Relaxed structures from a DFT study of Mg on Ga's site at the As core of the Lomer edge dislocation in GaAs (F-43m)

They can include metastable forms and reference structures, such as a clean host or a free molecule. Learned potentials proposed many of the starting structures, and made any amorphous part.

The defect in the dipole's cell (As280Ga279Mg, net moment 0.3 μB), relaxed in r2SCAN:
560
Lattice="19.9079 -20.1493 -2.0116 19.9108 20.1493 1.9971 0 0 16.0337" pbc="T T T"
Ga 19.953 -17.997 -0.009
As 22.049 -16.562 -0.01
As 18.1 -16.475 0.003
Ga 24.438 -12.286 -0.01
Ga 20.45 -12.242 -0.008
Ga 16.55 -12.139 -0.007
Ga 12.633 -11.975 -0.008
As 26.515 -10.889 -0.011
As 22.463 -10.808 -0.01
As 10.616 -10.667 -0.004
As 14.641 -10.673 -0.008
As 18.537 -10.75 -0.008
Ga 8.623 -6.671 -0.002
Ga 12.601 -6.672 -0.007
Ga 16.508 -6.561 -0.008
Ga 20.381 -6.475 -0.009
Ga 24.394 -6.465 -0.01
Ga 28.485 -6.378 -0.011
Ga 32.575 -6.383 -0.012
As 10.613 -5.364 -0.004
As 6.716 -5.223 -0.002
As 14.51 -5.223 -0.006
As 18.365 -5.036 -0.008
As 22.329 -5.026 -0.009
As 26.37 -4.973 -0.011
As 34.675 -4.975 -0.013
As 30.529 -4.859 -0.013
Ga 9.396 -1.243 -0.004
Ga 11.83 -1.245 -0.003
Ga 5.551 -0.824 -0.002
Ga 15.681 -0.824 -0.006
Ga 1.546 -0.738 -0.001
Ga 19.7 -0.742 -0.007
Ga 23.741 -0.694 -0.009
Mg 33.339 -0.659 -0.009
Ga 37.324 -0.658 -0.015
Ga 27.857 -0.609 -0.011
Ga 32.248 2.679 1.936
As 19.539 -19.4 1.992
Ga 18.306 -15.076 2.005
Ga 22.261 -15.141 1.995
As 20.34 -13.659 2
As 24.35 -13.74 1.994
As 16.474 -13.514 1.997
Ga 18.54 -9.358 1.996
Ga 22.466 -9.364 1.995
Ga 26.508 -9.397 1.993
Ga 10.614 -9.326 1.999
Ga 14.633 -9.328 1.995
As 8.603 -8.012 2.003
As 12.626 -8.012 1.997
As 16.585 -7.929 1.996
As 20.48 -7.898 1.996
As 24.474 -7.927 1.994
As 28.514 -7.882 1.993
Ga 10.609 -4.032 2
Ga 6.832 -3.862 2.003
Ga 14.39 -3.863 1.997
Ga 18.17 -3.624 1.996
Ga 22.146 -3.594 1.995
Ga 26.247 -3.511 1.992
Ga 34.773 -3.54 2.022
Ga 30.57 -3.392 2.025
As 8.784 -2.517 1.998
As 12.439 -2.519 2.003
As 5.107 -2.215 2.001
As 16.117 -2.215 1.998
As 20.058 -2.147 1.996
As 24.072 -2.116 1.994
As 36.956 -2.111 1.979
As 28.251 -2.026 1.992
Ga 8.184 1.905 2.001
Ga 13.044 1.903 2.001
Ga 4.056 2.098 2.003
Ga 17.179 2.094 1.998
Ga 21.196 2.145 1.997
Ga 25.136 2.207 1.993
Ga 35.969 2.245 1.982
Ga 28.788 2.707 2.002
As 10.617 3.099 2.001
As 6.244 3.463 2
As 14.991 3.457 2.001
As 19.099 3.579 2
As 23.072 3.638 1.998
As 26.763 3.95 2
As 34.279 3.932 1.989
As 30.529 4.296 2.002
Ga 8.603 7.713 2.001
Ga 12.632 7.712 2
Ga 16.705 7.859 2
Ga 20.697 7.896 1.999
Ga 24.59 8.013 1.997
Ga 28.509 8.177 1.995
As 10.617 9.235 2
As 14.628 9.257 2
As 18.683 9.33 2
As 22.603 9.398 1.998
As 26.5 9.478 1.997
Ga 24.628 13.589 1.997
Ga 16.742 13.684 1.998
Ga 20.753 13.677 1.998
As 18.804 15.124 1.997
As 22.77 15.113 1.997
As 32.773 -2.088 2.05
Ga 19.938 -18.003 3.997
As 22.037 -16.566 3.997
As 18.066 -16.506 3.998
Ga 24.437 -12.287 3.998
Ga 20.45 -12.242 4.003
Ga 16.548 -12.139 4
Ga 12.634 -11.97 4.004
As 26.514 -10.89 3.997
As 18.536 -10.751 4
As 22.462 -10.808 4
As 10.615 -10.665 4.005
As 14.641 -10.669 4.002
Ga 8.623 -6.67 4.006
Ga 12.601 -6.671 4.001
Ga 16.508 -6.56 4
Ga 20.38 -6.474 3.999
Ga 24.391 -6.465 3.997
Ga 28.47 -6.395 4.006
Ga 32.576 -6.396 4.004
As 10.614 -5.363 4.004
As 6.717 -5.222 4.006
As 14.51 -5.223 4.002
As 18.365 -5.035 4
As 22.328 -5.026 3.999
As 26.367 -4.975 3.996
As 34.694 -5.006 4.013
As 30.512 -4.89 4.013
Ga 9.393 -1.242 4.004
Ga 11.828 -1.244 4.005
Ga 5.54 -0.824 4.005
Ga 15.681 -0.824 4.002
Ga 1.522 -0.74 4.004
Ga 19.701 -0.743 4.001
Ga 23.742 -0.697 3.997
Ga 33.188 -0.662 3.996
Ga 37.293 -0.694 3.983
Ga 27.838 -0.62 3.989
As 7.742 0.522 4.003
As 13.483 0.52 4.005
As 3.667 0.694 4.005
As 17.56 0.691 4.003
As 21.594 0.745 4
As 25.633 0.82 3.998
As 35.409 0.829 3.975
As 29.293 1.352 3.993
As 31.781 1.352 3.976
Ga 10.617 4.628 4.005
Ga 6.405 4.906 4.005
Ga 14.827 4.902 4.005
Ga 18.882 5.003 4.003
Ga 22.851 5.053 4.002
Ga 26.676 5.317 4.003
Ga 34.369 5.305 3.987
Ga 30.526 5.591 4.001
As 8.583 6.207 4.005
As 12.651 6.205 4.004
As 16.793 6.403 4.005
As 20.812 6.473 4.003
As 24.661 6.64 4.004
As 28.514 6.849 4.002
As 32.538 6.849 3.998
Ga 10.618 10.741 4.005
Ga 14.636 10.749 4.005
Ga 18.677 10.778 4.003
Ga 22.598 10.792 4.002
Ga 26.505 10.822 4.001
As 16.67 12.215 4.002
As 24.554 12.22 4.001
As 12.628 12.263 4.004
As 20.658 12.251 4.002
Ga 22.962 16.526 4.001
Ga 18.978 16.564 3.999
As 21.076 18.004 3.997
As 19.539 -19.401 6.004
Ga 18.289 -15.096 6.004
Ga 22.255 -15.144 6.002
As 20.328 -13.67 6.002
As 24.346 -13.743 6
As 16.476 -13.514 6.005
Ga 18.539 -9.358 6.004
Ga 22.467 -9.362 6.002
Ga 26.503 -9.403 6.004
Ga 10.614 -9.323 6.008
Ga 14.634 -9.325 6.004
As 8.603 -8.011 6.011
As 12.626 -8.011 6.006
As 16.586 -7.927 6.005
As 20.479 -7.898 6.004
As 24.474 -7.927 6.002
As 28.509 -7.893 6.006
Ga 10.609 -4.032 6.008
Ga 6.832 -3.862 6.011
Ga 14.39 -3.862 6.006
Ga 18.169 -3.624 6.004
Ga 22.143 -3.595 6.003
Ga 26.237 -3.52 6
Ga 34.817 -3.528 6.001
Ga 30.533 -3.376 6.003
As 8.784 -2.517 6.007
As 12.438 -2.518 6.011
As 5.107 -2.215 6.01
As 16.116 -2.214 6.007
As 20.057 -2.147 6.005
As 24.07 -2.116 6.003
As 36.975 -2.114 5.994
As 28.234 -2.022 6
As 32.819 -2.027 6.02
Ga 8.179 1.904 6.008
Ga 13.044 1.903 6.009
Ga 4.046 2.096 6.01
Ga 17.18 2.093 6.006
Ga 21.198 2.144 6.005
Ga 25.138 2.205 6.002
Ga 35.913 2.2 5.983
Ga 28.799 2.684 5.997
Ga 32.262 2.678 5.987
As 10.614 3.098 6.008
As 6.237 3.461 6.008
As 14.992 3.456 6.009
As 19.101 3.579 6.007
As 23.074 3.637 6.006
As 26.775 3.938 6.002
As 34.281 3.939 5.997
As 30.531 4.283 5.999
Ga 8.602 7.712 6.009
Ga 12.632 7.71 6.009
Ga 16.706 7.857 6.009
Ga 20.697 7.896 6.007
Ga 24.589 8.014 6.007
Ga 28.508 8.18 6.005
As 10.617 9.233 6.008
As 14.628 9.255 6.008
As 18.684 9.33 6.008
As 22.602 9.399 6.007
As 26.499 9.479 6.007
Ga 24.629 13.59 6.005
Ga 16.76 13.664 6.016
Ga 20.756 13.677 6.005
As 18.808 15.124 6.003
As 22.772 15.113 6.005
Ga 19.939 -18.003 8.011
As 22.037 -16.566 8.007
As 18.066 -16.506 8.009
Ga 24.434 -12.29 8.005
Ga 20.449 -12.243 8.003
Ga 16.548 -12.139 8.01
Ga 12.634 -11.971 8.009
As 26.511 -10.896 8.005
As 18.535 -10.751 8.008
As 22.461 -10.809 8.004
As 10.616 -10.666 8.011
As 14.641 -10.67 8.007
Ga 8.623 -6.67 8.016
Ga 12.601 -6.671 8.01
Ga 16.508 -6.56 8.009
Ga 20.38 -6.474 8.007
Ga 24.39 -6.468 8.007
Ga 28.472 -6.39 8.005
Ga 32.58 -6.392 8.005
As 10.613 -5.363 8.013
As 6.717 -5.222 8.015
As 14.509 -5.222 8.011
As 18.365 -5.035 8.009
As 22.328 -5.026 8.008
As 26.366 -4.975 8.006
As 34.688 -4.986 8.004
As 30.523 -4.87 8.005
Ga 9.392 -1.242 8.012
Ga 11.828 -1.244 8.014
Ga 5.539 -0.824 8.015
Ga 15.681 -0.824 8.011
Ga 1.522 -0.742 8.016
Ga 19.701 -0.743 8.01
Ga 23.741 -0.698 8.008
Ga 37.303 -0.7 8.003
Ga 27.835 -0.622 8.006
Ga 33.223 -0.622 8.004
As 7.741 0.522 8.012
As 13.483 0.52 8.014
As 3.665 0.693 8.014
As 17.56 0.691 8.011
As 21.595 0.745 8.01
As 25.633 0.82 8.009
As 35.419 0.826 8.002
As 29.287 1.351 8.005
As 31.774 1.354 8.004
Ga 10.615 4.626 8.013
Ga 6.402 4.904 8.012
Ga 14.828 4.9 8.013
Ga 18.884 5.002 8.011
Ga 22.854 5.052 8.01
Ga 26.682 5.309 8.007
Ga 34.373 5.306 8.003
Ga 30.53 5.579 8.004
As 8.581 6.204 8.012
As 12.65 6.202 8.012
As 16.794 6.4 8.012
As 20.815 6.471 8.011
As 24.666 6.635 8.009
As 28.52 6.842 8.006
As 32.538 6.844 8.004
Ga 10.617 10.734 8.015
Ga 14.639 10.742 8.014
Ga 18.682 10.771 8.015
Ga 22.598 10.794 8.01
Ga 26.504 10.825 8.009
As 16.676 12.203 8.017
As 24.553 12.222 8.01
As 12.629 12.255 8.016
As 20.658 12.251 8.01
Ga 22.964 16.526 8.009
Ga 18.992 16.555 8.008
As 21.077 18.003 8.007
As 19.539 -19.4 10.016
Ga 18.305 -15.078 10.002
Ga 22.261 -15.141 10.01
As 20.34 -13.66 10.006
As 24.349 -13.741 10.01
As 16.474 -13.515 10.013
Ga 18.54 -9.358 10.011
Ga 22.465 -9.365 10.009
Ga 26.503 -9.404 10.007
Ga 10.614 -9.326 10.016
Ga 14.633 -9.328 10.013
As 8.603 -8.012 10.019
As 12.626 -8.012 10.014
As 16.585 -7.929 10.013
As 20.479 -7.898 10.012
As 24.472 -7.929 10.011
As 28.509 -7.893 10.005
Ga 10.609 -4.032 10.017
Ga 6.832 -3.861 10.02
Ga 14.39 -3.862 10.014
Ga 18.169 -3.624 10.013
Ga 22.143 -3.595 10.012
Ga 26.237 -3.52 10.012
Ga 34.817 -3.529 10.007
Ga 30.534 -3.377 10.007
As 8.784 -2.517 10.016
As 12.438 -2.518 10.019
As 5.107 -2.215 10.019
As 16.116 -2.214 10.015
As 20.057 -2.147 10.014
As 24.07 -2.116 10.013
As 36.975 -2.115 10.011
As 28.235 -2.022 10.013
As 32.82 -2.028 9.987
Ga 8.179 1.904 10.017
Ga 13.044 1.903 10.018
Ga 4.046 2.096 10.019
Ga 17.181 2.093 10.015
Ga 21.198 2.144 10.014
Ga 25.138 2.206 10.015
Ga 35.913 2.2 10.02
Ga 28.798 2.685 10.013
Ga 32.261 2.679 10.021
As 10.614 3.098 10.017
As 6.237 3.461 10.017
As 14.992 3.456 10.018
As 19.101 3.579 10.016
As 23.074 3.638 10.015
As 26.774 3.938 10.011
As 34.281 3.939 10.01
As 30.531 4.283 10.01
Ga 8.601 7.708 10.017
Ga 12.632 7.707 10.017
Ga 16.708 7.854 10.017
Ga 20.701 7.892 10.016
Ga 24.59 8.014 10.011
Ga 28.508 8.179 10.008
As 10.616 9.228 10.017
As 14.63 9.25 10.017
As 18.688 9.323 10.017
As 22.603 9.399 10.013
As 26.5 9.479 10.011
Ga 24.629 13.59 10.014
Ga 16.756 13.672 10.016
Ga 20.757 13.674 10.015
As 18.81 15.123 10.015
As 22.771 15.114 10.014
Ga 19.953 -17.997 12.016
As 22.049 -16.562 12.014
As 18.099 -16.476 12.004
Ga 24.438 -12.287 12.014
Ga 20.45 -12.243 12.014
Ga 16.55 -12.139 12.016
Ga 12.633 -11.975 12.021
As 26.515 -10.89 12.015
As 18.537 -10.75 12.016
As 22.463 -10.809 12.014
As 10.616 -10.667 12.02
As 14.641 -10.673 12.017
Ga 8.623 -6.671 12.023
Ga 12.601 -6.672 12.018
Ga 16.508 -6.562 12.017
Ga 20.38 -6.475 12.016
Ga 24.39 -6.466 12.015
Ga 28.469 -6.397 12.005
Ga 32.577 -6.396 12.005
As 10.614 -5.364 12.021
As 6.717 -5.223 12.023
As 14.509 -5.224 12.019
As 18.364 -5.036 12.017
As 22.328 -5.026 12.017
As 26.366 -4.975 12.016
As 34.694 -5.006 11.997
As 30.511 -4.892 11.996
Ga 9.393 -1.242 12.021
Ga 11.828 -1.244 12.022
Ga 5.54 -0.824 12.024
Ga 15.681 -0.824 12.019
Ga 1.522 -0.74 12.027
Ga 19.701 -0.742 12.019
Ga 23.742 -0.697 12.019
Ga 33.19 -0.662 12.009
Ga 37.294 -0.695 12.022
Ga 27.838 -0.62 12.024
As 7.742 0.522 12.021
As 13.483 0.52 12.023
As 3.667 0.694 12.024
As 17.56 0.691 12.02
As 21.594 0.745 12.019
As 25.633 0.821 12.019
As 35.41 0.828 12.028
As 29.291 1.353 12.017
As 31.779 1.35 12.031
Ga 10.616 4.626 12.021
Ga 6.404 4.905 12.021
Ga 14.828 4.901 12.022
Ga 18.883 5.002 12.021
Ga 22.852 5.052 12.02
Ga 26.676 5.317 12.011
Ga 34.368 5.304 12.019
Ga 30.527 5.59 12.009
As 8.583 6.205 12.022
As 12.651 6.203 12.022
As 16.794 6.401 12.022
As 20.813 6.472 12.021
As 24.661 6.64 12.015
As 28.515 6.848 12.011
As 32.538 6.848 12.01
Ga 10.617 10.734 12.019
Ga 14.639 10.742 12.019
Ga 18.683 10.771 12.018
Ga 22.6 10.792 12.019
Ga 26.506 10.822 12.017
As 16.676 12.204 12.015
As 20.66 12.25 12.02
As 24.554 12.22 12.017
As 12.629 12.254 12.016
Ga 22.964 16.526 12.019
Ga 18.992 16.555 12.021
As 21.077 18.003 12.019
As 19.575 -19.397 14.021
Ga 18.304 -15.078 14.02
Ga 22.263 -15.14 14.019
As 20.34 -13.66 14.019
As 24.352 -13.739 14.018
As 16.477 -13.511 14.021
Ga 18.54 -9.359 14.021
Ga 22.467 -9.364 14.019
Ga 26.508 -9.397 14.019
Ga 10.614 -9.326 14.025
Ga 14.634 -9.329 14.021
As 8.603 -8.012 14.028
As 12.626 -8.013 14.023
As 16.585 -7.929 14.021
As 20.48 -7.898 14.02
As 24.474 -7.927 14.019
As 28.514 -7.883 14.019
Ga 10.609 -4.033 14.025
Ga 6.832 -3.862 14.028
Ga 14.39 -3.863 14.022
Ga 18.17 -3.624 14.021
Ga 22.145 -3.594 14.021
Ga 26.247 -3.511 14.021
Ga 34.768 -3.537 13.986
Ga 30.572 -3.392 13.982
As 8.784 -2.517 14.024
As 12.439 -2.519 14.027
As 5.107 -2.215 14.028
As 16.117 -2.215 14.024
As 20.058 -2.147 14.022
As 24.071 -2.116 14.022
As 32.771 -2.083 13.959
As 36.955 -2.111 14.025
As 28.25 -2.027 14.019
Ga 8.184 1.905 14.025
Ga 13.044 1.903 14.026
Ga 4.055 2.098 14.027
Ga 17.179 2.094 14.024
Ga 21.196 2.145 14.023
Ga 25.136 2.207 14.025
Ga 35.968 2.244 14.021
Ga 28.788 2.708 14.009
As 10.617 3.099 14.026
As 6.243 3.463 14.025
As 14.991 3.457 14.027
As 19.099 3.579 14.025
As 23.072 3.638 14.024
As 26.762 3.95 14.014
As 34.278 3.932 14.018
As 30.53 4.295 14.008
Ga 8.602 7.712 14.025
Ga 12.632 7.71 14.025
Ga 16.706 7.857 14.026
Ga 20.697 7.896 14.025
Ga 24.59 8.013 14.022
Ga 28.509 8.177 14.018
As 10.617 9.233 14.026
As 14.629 9.255 14.025
As 18.684 9.329 14.026
As 22.603 9.398 14.023
As 26.5 9.478 14.021
Ga 24.63 13.588 14.022
Ga 16.76 13.664 14.017
Ga 20.757 13.676 14.025
As 18.809 15.123 14.025
As 22.772 15.112 14.022
Ga 32.248 2.677 14.071
As 7.749 0.523 16.029
As 13.483 0.52 16.031
As 3.683 0.696 16.031
As 17.559 0.691 16.028
As 21.593 0.746 16.027
As 25.633 0.819 16.026
As 35.513 0.92 16.019
As 31.714 1.313 16.021
As 29.262 1.394 16.022
Ga 10.617 4.628 16.03
Ga 6.407 4.906 16.03
Ga 14.828 4.902 16.03
Ga 18.882 5.003 16.029
Ga 22.851 5.053 16.027
Ga 26.679 5.314 16.024
Ga 34.377 5.303 16.02
Ga 30.525 5.58 16.022
As 8.584 6.207 16.03
As 12.651 6.205 16.03
As 16.793 6.403 16.03
As 20.812 6.473 16.029
As 24.662 6.638 16.026
As 28.517 6.846 16.023
As 32.538 6.841 16.021
Ga 10.618 10.741 16.029
Ga 14.636 10.749 16.028
Ga 18.677 10.778 16.03
Ga 22.598 10.792 16.027
Ga 26.505 10.822 16.026
As 16.671 12.214 16.03
As 24.554 12.22 16.026
As 12.628 12.263 16.029
As 20.658 12.25 16.028
Ga 22.962 16.526 16.026
Ga 18.977 16.564 16.03
As 21.076 18.004 16.028
